Relaxed point defects in SrLaAlO4 (I4mm)

Each is one defect in a periodic cell, named by the atoms that it adds and removes. Nearby atoms may have rearranged, and its site needn't be the most stable one. Unless it was free, the lattice is the bulk crystal's, which may come from another functional.

One Al vacancy (Al8La9O36Sr9, net moment 1 μB), relaxed in r2SCAN:
62
Lattice="-5.649 -5.649 -6.2557 -5.649 5.649 -6.2557 5.649 5.649 -6.2557" pbc="T T T"
O -3.74 3.736 -14.502
Sr -1.793 1.753 -14.279
Sr -5.633 1.915 -14.274
Sr -1.906 5.642 -14.294
Al -3.722 3.703 -12.562
O -5.633 -0.028 -12.455
O -9.975 0.373 -12.49
O -7.601 1.829 -12.464
O -1.776 3.592 -12.467
O -3.682 5.609 -12.466
O -0.028 5.665 -12.455
O -1.981 0.058 -12.375
O -3.81 1.869 -12.446
O -5.671 3.715 -12.437
O -1.862 7.529 -12.438
O 0.058 9.317 -12.375
La -1.835 1.763 -10.692
La -5.605 1.912 -10.698
La -1.908 5.663 -10.718
O -7.654 0.016 -10.56
O 0.016 3.644 -10.56
O -3.706 3.728 -10.522
O -3.87 0.014 -10.428
O 0.014 7.428 -10.428
O -0.043 -0.043 -10.174
O -5.655 1.872 -8.29
O 1.872 5.643 -8.29
Sr -3.73 -3.73 -8.152
O -5.635 -1.953 -8.228
O -1.904 -1.904 -8.248
O -1.912 1.909 -8.246
O 1.903 1.902 -8.217
O -1.953 5.663 -8.228
Sr -3.734 0.016 -8.018
Sr -0.007 3.743 -8.038
Sr -3.896 3.856 -8.023
Sr -0.01 -0.01 -7.892
Sr 3.905 3.905 -7.946
Al -1.922 -1.922 -6.313
Al -5.625 -1.751 -6.314
Al -5.641 1.867 -6.316
Al -1.946 1.927 -6.307
Al 1.926 1.926 -6.292
Al -1.751 5.673 -6.314
Al 1.867 5.657 -6.316
O -5.276 -4.326 -6.234
O -3.82 -1.952 -6.208
O -1.934 -0.022 -6.182
O -3.78 1.839 -6.19
O -0.039 1.967 -6.211
O 1.88 3.787 -6.183
O -2.057 3.873 -6.212
La 0.001 0 -4.572
La 0.014 3.741 -4.462
La 3.89 3.89 -4.532
La -3.736 0.044 -4.442
La -3.886 3.813 -4.436
La -3.716 -3.716 -4.311
O -1.921 1.943 -4.266
O 1.881 1.881 -4.306
O -1.95 -1.95 -4.236
O -0.026 -0.026 -2.42
